Relaxed point defects in In8Te3As6 (Cm)

Each is one defect in a periodic cell, named by the atoms that it adds and removes. Nearby atoms may have rearranged, and its site needn't be the most stable one. Unless it was free, the lattice is the bulk crystal's, which may come from another functional.

One Te vacancy (As18In24Te8, charge +2), relaxed in r2SCAN+rVV10:
50
Lattice="-11.2025 6.4889 -0.0261 -11.2025 -6.4889 -0.0261 -3.7281 6.4889 10.5717" pbc="T T T"
In -14.354 -4.54 0.042
In -18.9 -1.562 0.044
Te -14.875 0.016 2.398
Te -7.395 0.047 2.366
As -14.931 4.306 2.548
Te -11.178 6.496 2.455
As -11.188 -2.175 2.602
As -11.225 2.148 2.566
As -3.724 2.141 2.626
As -18.669 2.167 2.571
As -7.469 4.275 2.6
In -19.781 -0.015 3.542
In -16.217 2.227 3.51
In -8.802 2.189 3.533
In -12.496 4.24 3.515
In -19.917 4.309 3.471
In -4.988 4.29 3.498
In -12.485 -4.253 3.59
In -12.307 -0.012 3.579
In -16.05 6.441 3.554
As -16.204 2.137 6.129
As -8.73 2.128 6.145
As -12.492 4.338 6.132
As -5.006 4.34 6.115
As -19.913 4.437 6.134
As -12.452 0.016 6.19
As -8.703 6.435 6.197
As -16.172 6.483 6.163
As -12.516 8.615 6.23
In -21.148 2.193 6.495
In -13.72 -2.135 6.953
In -13.714 2.182 6.973
In -6.224 2.174 6.954
In -17.402 4.3 6.962
In -10.008 4.262 6.959
In -6.22 6.49 7.105
In -13.74 6.423 7.185
In -21.229 6.536 7.163
As -5.867 6.316 9.677
As -20.812 6.522 9.744
As -13.303 6.516 9.742
Te -17.64 8.334 9.722
Te -13.891 1.913 9.782
Te -17.607 4.6 9.785
Te -10.164 4.649 9.756
Te -14.045 11.087 9.768
In -7.435 4.418 10.495
In -14.791 4.527 10.51
In -14.882 8.425 10.483
In -22.33 8.564 10.473

One Te vacancy (As18In24Te8, charge -2), loosely relaxed in r2SCAN+rVV10:
50
Lattice="-11.2025 6.4889 -0.0261 -11.2025 -6.4889 -0.0261 -3.7281 6.4889 10.5717" pbc="T T T"
In -11.091 -1.974 -0.007
In -11.093 1.976 -0.003
Te -14.916 -0.008 2.435
Te -7.431 -0.004 2.498
As -11.289 -2.256 2.63
As -18.756 2.08 2.597
As -3.531 2.135 2.623
As -11.296 2.247 2.638
As -14.739 4.343 2.593
As -7.555 4.41 2.63
In -12.008 4.799 3.289
In -12.007 8.178 3.321
In -12.265 -0.009 3.537
In -16.204 2.276 3.484
In -8.821 2.252 3.503
In -20.021 4.234 3.481
In -4.997 4.198 3.512
In -15.987 6.483 3.494
In -9.064 6.491 3.495
As -12.484 4.384 6.031
As -12.491 8.596 6.049
As -16.225 2.145 6.121
As -19.974 4.339 6.134
As -5.021 4.347 6.148
As -16.152 6.488 6.139
As -12.48 -0.005 6.174
As -8.77 2.15 6.156
As -8.813 6.488 6.154
In -13.689 2.223 6.925
In -17.45 4.332 6.931
In -6.246 2.157 6.953
In -10.05 4.301 7.011
In -2.491 4.263 6.973
In -10.051 8.673 7.01
In -21.221 6.491 7.133
In -6.308 6.49 7.095
In -13.675 6.485 7.174
Te -17.592 4.595 9.747
As -20.837 6.489 9.718
As -5.93 6.49 9.704
Te -17.593 8.397 9.74
Te -13.894 1.909 9.776
Te -10.154 4.581 9.841
As -13.345 6.492 9.752
Te -10.144 8.417 9.836
Te -13.901 11.079 9.796
In -22.347 4.52 10.508
In -7.375 4.487 10.54
In -22.339 8.465 10.501
In -7.365 8.498 10.54

One Te vacancy (As18In24Te8, charge +1, atomic moments summing to 0.4 μB), relaxed in r2SCAN+rVV10:
50
Lattice="-11.2025 6.4889 -0.0261 -11.2025 -6.4889 -0.0261 -3.7281 6.4889 10.5717" pbc="T T T"
In -18.838 -1.709 -0.037
Te -14.878 0.009 2.411
Te -7.402 0.02 2.368
As -3.712 2.144 2.55
As -14.923 4.31 2.545
Te -11.174 6.498 2.454
As -11.183 -2.161 2.595
As -18.657 2.168 2.562
As -11.221 2.155 2.568
As -7.481 4.296 2.581
In -16.211 2.232 3.521
In -8.78 2.194 3.516
In -12.491 4.248 3.53
In -4.998 4.247 3.471
In -19.929 4.278 3.502
In -16.036 6.473 3.528
In -12.471 -4.242 3.58
In -19.787 0.01 3.555
In -12.306 -0.007 3.59
As -16.209 2.138 6.141
As -8.736 2.137 6.135
As -5.006 4.33 6.094
As -19.923 4.381 6.144
As -12.481 4.351 6.149
As -16.152 6.489 6.143
As -12.442 0.008 6.203
As -8.716 6.492 6.207
As -12.436 8.629 6.229
In -13.721 -2.167 6.936
In -6.227 2.166 6.942
In -21.115 2.204 7.006
In -13.71 2.185 6.97
In -17.411 4.323 6.952
In -9.975 4.297 6.954
In -21.186 6.512 7.141
In -6.232 6.461 7.105
In -13.717 6.475 7.167
As -5.884 6.405 9.692
As -20.806 6.491 9.732
As -13.305 6.527 9.736
Te -17.647 8.331 9.717
Te -13.883 1.917 9.783
Te -17.588 4.597 9.768
Te -10.141 4.61 9.761
Te -14.056 11.109 9.757
In -7.393 4.433 10.476
In -14.797 4.529 10.499
In -14.887 8.441 10.475
In -22.321 8.523 10.463
In -7.26 8.453 10.458

One Te vacancy (As18In24Te8, charge -1, atomic moments summing to 0.6 μB), relaxed in r2SCAN+rVV10:
50
Lattice="-11.2025 6.4889 -0.0261 -11.2025 -6.4889 -0.0261 -3.7281 6.4889 10.5717" pbc="T T T"
Te -14.904 -0.006 2.417
Te -7.44 -0.004 2.481
As -11.267 -2.267 2.61
As -18.731 2.111 2.579
As -3.59 2.127 2.602
As -11.27 2.261 2.615
As -14.795 4.355 2.576
As -7.53 4.376 2.608
In -12.164 4.739 3.371
In -12.159 8.231 3.376
In -12.28 -0.005 3.539
In -8.807 2.242 3.516
In -16.194 2.262 3.49
In -20.01 4.24 3.49
In -4.991 4.217 3.52
In -16.019 6.486 3.514
In -8.911 6.49 3.525
As -16.218 2.154 6.12
As -19.974 4.344 6.134
As -5.017 4.336 6.15
As -12.47 4.402 6.078
As -16.16 6.488 6.148
As -12.476 8.579 6.079
As -12.464 -0.002 6.166
As -8.769 2.143 6.16
As -8.775 6.488 6.174
In -13.688 2.217 6.907
In -17.456 4.33 6.933
In -2.488 4.271 6.942
In -6.251 2.155 6.961
In -10.014 4.305 7.017
In -10.019 8.668 7.013
In -21.212 6.489 7.145
In -6.271 6.49 7.106
In -13.704 6.49 7.193
Te -17.604 4.598 9.748
As -20.827 6.49 9.723
As -5.906 6.491 9.713
Te -17.601 8.395 9.747
Te -13.888 1.908 9.757
Te -10.152 4.591 9.838
As -13.351 6.491 9.769
Te -10.146 8.402 9.829
Te -13.891 11.079 9.763
In -22.337 4.512 10.483
In -14.836 4.499 10.535
In -7.373 4.495 10.514
In -22.333 8.471 10.48
In -14.833 8.482 10.537
In -7.367 8.492 10.511

One Te vacancy (As18In24Te8, charge -3, atomic moments summing to 0.6 μB), relaxed in r2SCAN+rVV10:
50
Lattice="-11.2025 6.4889 -0.0261 -11.2025 -6.4889 -0.0261 -3.7281 6.4889 10.5717" pbc="T T T"
In -18.601 -1.973 -0.03
In -11.101 -1.982 0.029
In -18.597 1.983 -0.041
In -11.1 1.988 0.034
Te -14.893 -0.006 2.456
Te -7.456 -0.005 2.518
As -18.737 2.042 2.613
As -3.554 2.149 2.625
As -14.758 4.331 2.593
As -11.3 -2.31 2.66
As -11.305 2.303 2.669
As -7.534 4.447 2.65
In -12.045 4.897 3.274
In -12.05 8.084 3.31
In -9.232 6.492 3.389
In -12.229 -0.007 3.516
In -16.219 2.286 3.468
In -8.811 2.29 3.494
In -20.013 4.193 3.47
In -5.014 4.193 3.499
In -15.992 6.483 3.477
As -12.466 4.395 6.028
As -12.473 8.583 6.049
As -16.202 2.14 6.119
As -19.971 4.329 6.131
As -4.997 4.348 6.15
As -16.15 6.487 6.132
As -8.759 6.486 6.086
As -12.471 -0.007 6.165
As -8.767 2.155 6.155
In -13.667 2.232 6.931
In -6.239 2.165 6.947
In -17.442 4.32 6.926
In -10.019 4.341 6.992
In -10.019 8.63 6.993
In -13.671 10.741 6.957
In -21.217 6.487 7.131
In -6.299 6.488 7.113
In -13.674 6.484 7.177
Te -17.596 4.588 9.749
As -20.84 6.491 9.716
As -5.927 6.492 9.719
Te -17.593 8.408 9.741
Te -13.883 1.914 9.787
Te -10.158 4.582 9.82
As -13.375 6.493 9.765
Te -10.151 8.416 9.819
Te -13.888 11.078 9.812
In -7.389 4.497 10.551
In -7.38 8.491 10.554

One As vacancy (As17In24Te9, charge -3), relaxed in r2SCAN+rVV10:
50
Lattice="-11.2025 6.4889 -0.0261 -11.2025 -6.4889 -0.0261 -3.7281 6.4889 10.5717" pbc="T T T"
Te -14.93 -0.012 2.415
As -3.693 2.167 2.419
As -14.888 4.327 2.394
As -11.197 -2.163 2.54
Te -7.41 -0.004 2.468
As -18.665 2.135 2.534
As -11.193 2.155 2.545
Te -11.083 6.487 2.542
As -7.456 4.346 2.56
In -12.531 -4.243 3.508
In -12.342 -0.004 3.539
In -16.195 2.324 3.524
In -8.742 2.257 3.538
In -19.949 4.226 3.508
In -12.525 4.236 3.509
In -15.934 6.489 3.482
In -4.996 4.153 3.578
In -19.667 -0.007 3.748
As -16.323 1.965 6.14
As -19.947 4.335 6.132
As -12.478 4.357 6.136
As -16.196 6.5 6.1
As -12.476 8.633 6.137
As -12.469 0.003 6.16
As -8.745 2.17 6.163
As -5.119 4.554 6.195
As -8.426 6.492 6.416
In -13.813 2.196 6.867
In -6.182 2.25 6.945
In -17.384 4.26 6.915
In -2.607 4.3 6.908
In -9.948 4.4 6.975
In -9.941 8.589 6.966
In -21.198 6.496 7.1
In -13.757 6.494 7.124
In -5.782 6.499 8.279
Te -14.055 1.89 9.71
Te -17.69 4.675 9.706
As -20.947 6.493 9.696
As -13.37 6.494 9.715
Te -17.692 8.323 9.705
Te -14.051 11.099 9.727
Te -10.194 4.539 9.781
Te -10.165 8.449 9.773
In -7.206 4.727 10.225
In -7.174 8.262 10.24
In -22.444 4.491 10.416
In -14.952 4.537 10.414
In -14.951 8.448 10.417
In -22.454 8.485 10.416

One As vacancy (As17In24Te9, charge +1), relaxed in r2SCAN+rVV10:
50
Lattice="-11.2025 6.4889 -0.0261 -11.2025 -6.4889 -0.0261 -3.7281 6.4889 10.5717" pbc="T T T"
Te -14.858 -0.005 2.345
Te -11.194 6.487 2.361
Te -7.404 -0.006 2.494
As -18.639 2.153 2.532
As -11.2 -2.2 2.576
As -3.743 2.047 2.636
As -11.206 2.197 2.574
As -7.439 4.329 2.555
As -14.945 4.439 2.602
In -16.168 2.252 3.417
In -4.969 4.229 3.443
In -19.797 -0.004 3.479
In -12.28 -0.003 3.517
In -8.753 2.254 3.509
In -19.952 4.225 3.489
In -12.499 4.274 3.54
In -1.295 2.212 3.568
In -16.102 6.484 3.776
As -12.422 0.001 6.133
As -8.782 2.146 6.136
As -16.132 2.225 6.086
As -19.979 4.35 6.115
As -4.932 4.258 6.108
As -12.487 4.401 6.159
As -8.75 6.489 6.163
As -12.485 8.587 6.161
As -16.243 6.49 6.38
In -17.388 -0.003 6.538
In -13.627 -2.173 6.967
In -21.191 2.197 6.975
In -13.622 2.179 6.963
In -6.326 2.222 7.041
In -17.523 4.263 7.016
In -9.993 4.294 7.008
In -21.193 6.492 7.14
In -13.741 6.494 7.242
As -20.703 6.491 9.691
Te -13.82 1.87 9.754
Te -17.663 4.074 9.824
Te -10.221 4.665 9.794
As -13.475 6.503 9.819
Te -10.216 8.337 9.784
Te -17.672 8.941 9.819
Te -13.835 11.135 9.759
In -22.232 4.515 10.426
In -22.219 8.475 10.427
In -14.891 4.422 10.482
In -7.418 5.056 10.545
In -14.903 8.575 10.477
In -7.416 7.961 10.552

One As vacancy (As17In24Te9, charge -1), relaxed in r2SCAN+rVV10:
50
Lattice="-11.2025 6.4889 -0.0261 -11.2025 -6.4889 -0.0261 -3.7281 6.4889 10.5717" pbc="T T T"
Te -14.885 -0.008 2.441
As -3.686 2.177 2.383
As -14.882 4.316 2.358
Te -7.429 -0.003 2.46
Te -11.115 6.488 2.499
As -11.175 -2.153 2.565
As -11.173 2.149 2.563
As -18.647 2.165 2.583
As -7.442 4.324 2.604
In -15.948 6.49 3.413
In -12.52 -4.233 3.489
In -16.182 2.264 3.546
In -12.511 4.23 3.488
In -12.294 -0.002 3.587
In -8.743 2.237 3.572
In -4.98 4.211 3.58
In -19.947 4.251 3.551
In -19.695 -0.003 3.657
As -16.179 6.492 6.041
As -12.553 4.327 6.119
As -12.555 8.663 6.12
As -12.464 0 6.201
As -16.331 1.967 6.232
As -8.75 2.155 6.194
As -19.949 4.346 6.172
As -5.136 4.536 6.254
As -8.702 6.498 6.315
In -6.183 2.202 6.929
In -17.384 4.296 6.915
In -13.804 2.159 6.952
In -10.05 4.319 6.969
In -2.612 4.334 6.983
In -10.053 8.672 6.972
In -21.201 6.494 7.149
In -13.761 6.495 7.117
In -6.492 6.488 7.944
Te -17.585 4.787 9.719
As -20.867 6.494 9.737
As -13.28 6.491 9.685
Te -17.579 8.201 9.705
Te -13.948 1.899 9.781
Te -10.123 4.571 9.784
Te -10.123 8.433 9.781
Te -13.965 11.102 9.789
In -18.349 2.016 10.093
In -7.158 4.466 10.108
In -14.821 8.445 10.448
In -22.355 4.494 10.464
In -14.828 4.543 10.452
In -22.344 8.499 10.465

One As vacancy (As17In24Te9, charge -2, atomic moments summing to 0.6 μB), relaxed in r2SCAN+rVV10:
50
Lattice="-11.2025 6.4889 -0.0261 -11.2025 -6.4889 -0.0261 -3.7281 6.4889 10.5717" pbc="T T T"
Te -14.908 -0.009 2.434
As -3.688 2.178 2.396
As -14.889 4.308 2.379
As -11.177 -2.156 2.548
Te -7.418 -0.003 2.455
As -11.177 2.151 2.55
Te -11.113 6.487 2.507
As -18.643 2.149 2.565
As -7.435 4.334 2.588
In -15.936 6.49 3.435
In -12.525 -4.232 3.493
In -19.942 4.238 3.526
In -12.52 4.226 3.494
In -12.316 -0.003 3.557
In -8.738 2.249 3.551
In -16.18 2.287 3.567
In -4.974 4.183 3.603
In -19.692 -0.006 3.678
As -12.529 4.336 6.125
As -16.193 6.499 6.062
As -12.531 8.659 6.125
As -12.46 0.002 6.177
As -16.326 1.965 6.218
As -8.748 2.165 6.177
As -19.947 4.337 6.15
As -5.133 4.548 6.25
As -8.62 6.495 6.342
In -13.804 2.168 6.927
In -6.185 2.224 6.948
In -17.384 4.283 6.923
In -10.02 4.345 6.977
In -2.612 4.332 6.96
In -10.02 8.644 6.972
In -21.193 6.494 7.122
In -13.766 6.497 7.113
In -6.342 6.488 8.011
Te -17.623 4.728 9.721
As -20.892 6.492 9.715
As -13.307 6.493 9.688
Te -17.62 8.26 9.715
Te -13.982 1.891 9.756
Te -10.141 4.559 9.786
Te -10.125 8.444 9.777
Te -13.993 11.106 9.767
In -18.332 1.896 10.164
In -7.152 4.586 10.186
In -22.38 4.491 10.447
In -14.868 4.54 10.427
In -14.863 8.448 10.427
In -22.374 8.495 10.446

One In vacancy (As18In23Te9, charge -3), loosely relaxed in r2SCAN+rVV10:
50
Lattice="-11.2025 6.4889 -0.0261 -11.2025 -6.4889 -0.0261 -3.7281 6.4889 10.5717" pbc="T T T"
In -18.646 2.019 -0.015
In -3.665 -1.984 0.088
Te -7.433 -0.019 2.468
Te -11.18 6.45 2.485
As -11.216 -2.154 2.597
As -3.782 2.13 2.636
As -18.374 2.206 2.595
As -11.179 2.172 2.589
As -7.424 4.365 2.589
Te -15.029 0.365 2.688
As -15.132 3.938 2.652
In -12.513 -4.265 3.508
In -16.116 -2.097 3.456
In -12.415 0.016 3.517
In -19.708 0.133 3.474
In -8.712 2.256 3.52
In -19.922 4.125 3.46
In -12.649 4.213 3.482
In -15.976 6.301 3.506
As -16.236 2.121 5.855
As -8.719 2.133 6.148
As -19.928 4.35 6.116
As -12.489 4.307 6.133
As -5.022 4.375 6.15
As -8.682 6.492 6.145
As -12.495 8.606 6.149
As -12.436 0.019 6.163
As -16.215 6.421 6.151
In -13.71 -2.164 6.926
In -21.164 2.173 6.91
In -13.851 2.158 6.918
In -9.961 4.319 6.933
In -6.186 2.167 6.955
In -17.394 4.155 7.002
In -17.397 0.123 7.139
In -13.761 6.442 7.131
In -21.193 6.475 7.126
Te -10.137 4.582 9.74
As -20.846 6.549 9.705
As -13.374 6.465 9.72
Te -17.6 8.412 9.747
Te -13.927 1.912 9.758
Te -17.67 4.627 9.828
As -5.912 6.461 9.765
Te -10.131 8.409 9.764
Te -13.859 11.059 9.76
In -22.279 4.521 10.467
In -14.889 4.492 10.499
In -14.847 8.465 10.494
In -7.348 8.477 10.539

One interstitial Te atom (As18In24Te10, charge -2), loosely relaxed in r2SCAN+rVV10:
52
Lattice="-11.2025 6.4889 -0.0261 -11.2025 -6.4889 -0.0261 -3.7281 6.4889 10.5717" pbc="T T T"
In -3.624 2.035 -0.003
Te -9.799 -0.764 0.566
Te -14.878 0.018 2.513
As -11.21 2.106 2.507
As -11.205 -2.317 2.565
Te -7.38 -0.018 2.627
As -18.688 2.208 2.619
As -14.912 4.355 2.575
Te -11.21 6.541 2.559
As -3.588 2.217 2.663
As -7.456 4.356 2.651
In -16.227 2.278 3.538
In -8.787 2.253 3.531
In -12.44 4.184 3.487
In -15.968 6.571 3.549
In -12.215 -0.129 3.554
In -19.807 0.027 3.593
In -4.994 4.234 3.594
In -20.066 4.227 3.653
In -12.43 8.807 3.918
As -12.48 4.23 6.1
As -16.331 6.52 6.096
As -12.43 -0.062 6.169
As -16.247 2.184 6.169
As -8.8 2.172 6.172
As -4.989 4.399 6.224
As -8.749 6.545 6.245
As -20.05 4.337 6.252
As -12.636 8.425 6.502
In -13.711 2.066 6.962
In -6.283 2.233 6.957
In -17.545 4.347 6.972
In -10.01 4.353 6.99
In -10.089 8.668 7.099
In -13.664 10.773 7.065
In -21.226 6.528 7.212
In -6.28 6.528 7.194
In -14.116 5.905 7.295
As -12.943 7.379 9.063
In -15.085 4.346 9.353
Te -17.647 8.403 9.748
Te -13.961 1.764 9.764
Te -17.868 4.664 9.784
Te -10.178 4.661 9.804
As -5.89 6.516 9.771
As -20.893 6.601 9.797
Te -13.907 11.249 9.868
Te -10.122 8.412 9.955
In -14.85 8.582 10.361
In -22.345 4.548 10.519
In -7.402 4.524 10.496
In -22.444 8.575 10.504

One interstitial Te atom (As18In24Te10, charge -1, atomic moments summing to 0.6 μB), loosely relaxed in r2SCAN+rVV10:
52
Lattice="-11.2025 6.4889 -0.0261 -11.2025 -6.4889 -0.0261 -3.7281 6.4889 10.5717" pbc="T T T"
In -18.585 -1.927 -0.033
In -3.579 2.039 0.004
Te -9.725 -0.764 0.641
Te -14.889 -0.004 2.489
As -11.205 2.09 2.538
Te -11.21 6.537 2.534
As -11.221 -2.331 2.57
As -18.711 2.201 2.604
As -14.899 4.329 2.565
Te -7.365 -0.038 2.706
As -3.611 2.213 2.669
As -7.459 4.353 2.661
In -12.24 -0.148 3.549
In -8.774 2.247 3.54
In -16.243 2.259 3.496
In -12.435 4.185 3.485
In -19.816 0.026 3.59
In -5.003 4.237 3.606
In -15.931 6.535 3.555
In -20.086 4.198 3.672
In -12.449 8.772 3.863
As -16.261 2.146 6.125
As -12.484 4.253 6.102
As -16.349 6.466 6.101
As -12.444 -0.077 6.164
As -8.811 2.141 6.177
As -5.014 4.356 6.234
As -8.754 6.503 6.243
As -20.099 4.294 6.27
As -12.625 8.464 6.449
In -13.727 2.072 6.895
In -17.582 4.277 6.928
In -6.296 2.19 6.974
In -10.008 4.318 7.008
In -14.009 6.131 7.149
In -10.081 8.599 7.139
In -13.707 10.781 7.08
In -21.243 6.511 7.22
In -6.286 6.505 7.194
As -12.979 7.403 9.202
In -15.019 4.503 9.375
Te -13.992 1.857 9.687
Te -17.813 4.682 9.728
Te -10.168 4.653 9.81
As -5.873 6.51 9.765
As -20.888 6.619 9.798
Te -17.652 8.398 9.769
Te -13.873 11.308 9.872
Te -10.101 8.418 9.981
In -14.899 8.678 10.425
In -7.397 4.529 10.489
In -22.461 8.576 10.492

One interstitial As atom (As19In24Te9, charge +1), loosely relaxed in r2SCAN+rVV10:
52
Lattice="-11.2025 6.4889 -0.0261 -11.2025 -6.4889 -0.0261 -3.7281 6.4889 10.5717" pbc="T T T"
In -3.428 1.885 0.007
In -18.328 -2.151 0.083
As -11.989 4.875 0.146
Te -7.394 -0.029 2.45
Te -14.901 -0.088 2.458
As -11.22 2.217 2.47
As -11.151 -2.05 2.586
As -3.587 2.037 2.642
As -18.636 2.145 2.578
As -14.899 4.274 2.55
Te -11.023 6.54 2.628
As -7.379 4.256 2.724
In -16.179 2.192 3.516
In -8.808 2.182 3.489
In -19.929 4.236 3.538
In -12.36 -4.158 3.581
In -19.652 -0.01 3.649
In -12.295 0.101 3.563
In -4.906 4.106 3.596
In -12.442 4.255 3.574
In -16.029 6.409 3.581
As -16.194 2.106 6.144
As -8.864 2.085 6.109
As -12.489 0.034 6.151
As -4.929 4.109 6.227
As -19.933 4.351 6.16
As -12.535 4.396 6.194
As -16.172 6.432 6.191
As -12.359 8.623 6.191
As -8.664 6.411 6.262
In -24.814 4.277 6.939
In -6.133 6.337 6.899
In -6.394 2.035 6.961
In -21.057 2.149 6.997
In -13.71 2.2 7.019
In -17.438 4.262 6.985
In -10.033 4.263 6.996
In -21.268 6.442 7.136
In -13.725 6.571 7.197
As -6.269 6.078 9.512
Te -24.595 5.277 9.585
As -20.918 6.479 9.716
Te -18.08 8.085 9.685
Te -14.07 2.184 9.835
Te -17.606 4.521 9.8
Te -10.458 4.554 9.8
As -13.498 6.993 9.764
Te -9.955 8.266 9.832
In -15.362 8.745 10.306
In -7.776 4.168 10.507
In -14.802 4.837 10.504
In -22.504 8.392 10.49

One interstitial As atom (As19In24Te9, charge +3), loosely relaxed in r2SCAN+rVV10:
52
Lattice="-11.2025 6.4889 -0.0261 -11.2025 -6.4889 -0.0261 -3.7281 6.4889 10.5717" pbc="T T T"
In -14.844 -4.307 0.01
In -18.322 -1.969 -0.036
In -11.242 -1.845 0.002
In -11.243 1.846 -0.01
In -18.309 1.977 -0.028
In -14.843 4.309 0.01
Te -11.209 6.491 2.293
Te -14.919 -0.005 2.428
Te -7.411 -0.011 2.376
As -11.215 -2.149 2.622
As -11.219 2.138 2.615
As -18.638 2.176 2.574
As -14.905 4.314 2.626
As -7.442 4.305 2.592
As -3.707 2.164 2.653
In -19.83 -0.005 3.398
In -12.451 -4.28 3.526
In -8.745 2.195 3.482
In -19.945 4.279 3.469
In -12.441 4.276 3.514
In -16.067 6.481 3.532
In -12.361 -0.006 3.614
In -16.202 2.221 3.561
In -5.005 4.258 3.579
As -8.839 6.488 6.032
As -8.757 2.123 6.097
As -19.959 4.368 6.083
As -12.435 4.432 6.127
As -16.186 6.486 6.142
As -12.443 8.555 6.139
As -12.483 0.001 6.224
As -16.211 2.166 6.183
As -5.008 4.324 6.202
In -6.275 2.147 6.925
In -21.144 2.204 6.919
In -13.657 2.268 6.854
In -2.46 4.229 6.9
In -17.477 4.341 6.914
In -9.94 4.282 6.948
In -6.395 6.487 6.864
In -21.208 6.493 7.063
In -13.771 6.488 7.162
As -15.118 0.013 8.836
As -6.278 6.491 9.55
As -20.693 6.489 9.609
Te -17.658 4.691 9.738
As -13.319 6.49 9.729
Te -17.656 8.297 9.72
Te -13.758 2.093 9.78
Te -10.089 4.625 9.767
Te -10.092 8.37 9.759
Te -13.782 10.924 9.81

One interstitial As atom (As19In24Te9, charge -1), loosely relaxed in r2SCAN+rVV10:
52
Lattice="-11.2025 6.4889 -0.0261 -11.2025 -6.4889 -0.0261 -3.7281 6.4889 10.5717" pbc="T T T"
In -18.641 -2.033 0.03
In -18.648 2.036 0.025
Te -15.733 -0.001 1.541
As -11.114 -2.233 2.533
Te -7.43 -0.005 2.49
As -11.115 2.216 2.539
Te -11.157 6.473 2.505
As -3.726 2.175 2.622
As -14.932 4.303 2.601
As -18.678 2.198 2.678
As -7.451 4.285 2.709
In -12.132 -0.012 3.372
In -16.121 -2.14 3.509
In -16.146 2.132 3.496
In -12.488 -4.238 3.557
In -19.762 -0.008 3.605
In -8.738 2.228 3.629
In -12.494 4.214 3.568
In -19.946 4.259 3.604
In -16.04 6.484 3.597
As -14.514 0 4.135
As -12.45 -0.004 6.141
As -8.754 2.097 6.239
As -16.284 2.175 6.176
As -12.496 4.31 6.189
As -5.066 4.31 6.213
As -19.964 4.4 6.214
As -16.198 6.49 6.206
As -8.73 6.485 6.249
As -12.489 8.661 6.18
In -13.744 -2.136 6.977
In -13.759 2.123 6.962
In -21.176 2.2 6.967
In -17.454 4.314 7.022
In -9.979 4.285 7.002
In -6.245 2.178 7.06
In -13.722 6.49 7.133
In -21.286 6.498 7.196
In -6.252 6.486 7.207
As -13.309 6.493 9.71
Te -13.897 1.875 9.79
Te -17.577 4.612 9.813
Te -10.131 4.578 9.827
As -20.984 6.492 9.768
As -5.879 6.487 9.783
Te -17.581 8.368 9.82
Te -10.123 8.412 9.814
Te -13.892 11.111 9.804
In -14.792 4.487 10.437
In -14.792 8.495 10.442
In -7.354 4.483 10.531
In -7.348 8.495 10.525

One interstitial As atom (As19In24Te9, charge -3), loosely relaxed in r2SCAN+rVV10:
52
Lattice="-11.2025 6.4889 -0.0261 -11.2025 -6.4889 -0.0261 -3.7281 6.4889 10.5717" pbc="T T T"
In -18.524 -2.038 -0.009
In -18.538 2.029 -0.008
In -11.155 -2.015 0.107
In -11.15 2.021 0.102
In -3.496 1.977 0.136
In -14.706 4.526 0.117
Te -8.506 -0.016 1.472
In -5.482 0.012 1.868
Te -14.863 -0.002 2.583
Te -11.138 6.483 2.609
As -18.601 2.199 2.663
As -7.392 4.265 2.688
As -11.129 -2.215 2.765
As -3.702 1.959 2.792
As -11.121 2.204 2.761
As -14.91 4.538 2.778
In -19.716 -0.015 3.61
In -8.561 2.047 3.613
In -16.109 2.352 3.575
In -4.902 4.135 3.606
In -19.781 4.407 3.584
In -12.248 -0.002 3.659
In -12.505 4.202 3.679
In -12.507 8.759 3.692
As -6.868 -0.024 4.095
As -16.34 6.491 5.956
As -16.236 2.166 6.226
As -19.965 4.328 6.244
As -8.731 6.505 6.25
As -12.439 -0.002 6.291
As -8.77 2.187 6.273
As -5.031 4.325 6.257
As -12.488 4.381 6.289
As -12.479 8.6 6.296
In -13.722 2.19 7.042
In -21.185 2.214 7.057
In -9.99 4.316 7.066
In -17.434 4.383 7.074
In -13.95 6.494 7.05
In -17.444 8.6 7.071
In -13.72 10.784 7.053
In -21.154 6.499 7.234
In -6.276 6.49 7.23
As -13.602 6.488 9.637
Te -10.026 4.58 9.845
As -20.814 6.491 9.822
As -5.79 6.492 9.776
Te -13.843 1.927 9.88
Te -17.615 4.601 9.895
Te -17.61 8.402 9.89
Te -10.021 8.383 9.852
Te -13.834 11.063 9.893

One interstitial As atom (As19In24Te9, charge +2, atomic moments summing to 0.5 μB), loosely relaxed in r2SCAN+rVV10:
52
Lattice="-11.2025 6.4889 -0.0261 -11.2025 -6.4889 -0.0261 -3.7281 6.4889 10.5717" pbc="T T T"
In -14.859 -4.287 -0.006
In -14.855 4.285 -0.001
Te -11.224 6.486 2.256
Te -14.899 -0.007 2.445
Te -7.416 -0.011 2.407
As -11.197 -2.155 2.602
As -11.197 2.141 2.597
As -18.625 2.184 2.575
As -3.703 2.164 2.644
As -14.9 4.307 2.622
As -7.425 4.299 2.593
In -19.833 -0.005 3.358
In -12.441 -4.279 3.515
In -8.741 2.214 3.508
In -19.946 4.263 3.494
In -12.432 4.268 3.509
In -16.055 6.478 3.531
In -12.327 -0.006 3.603
In -16.198 2.221 3.575
In -4.998 4.254 3.592
As -8.925 6.49 5.991
As -8.748 2.123 6.127
As -19.95 4.369 6.112
As -12.457 4.405 6.127
As -16.18 6.484 6.144
As -12.467 8.588 6.135
As -12.451 0 6.214
As -16.209 2.129 6.2
As -5.011 4.355 6.215
In -6.497 6.484 6.822
In -21.173 2.219 6.937
In -13.646 2.236 6.922
In -6.254 2.159 6.939
In -17.455 4.323 6.928
In -13.66 10.754 6.94
In -9.964 4.271 6.969
In -21.189 6.494 7.126
In -13.754 6.491 7.158
As -15.36 0.032 8.65
As -6.381 6.488 9.527
Te -17.588 4.687 9.749
As -20.687 6.492 9.677
As -13.287 6.487 9.715
Te -17.577 8.302 9.73
Te -13.724 2.023 9.799
Te -10.09 4.633 9.781
Te -10.096 8.37 9.771
Te -13.748 10.985 9.819
In -22.117 4.509 10.514
In -14.861 4.58 10.533
In -14.852 8.403 10.526
In -22.098 8.485 10.522
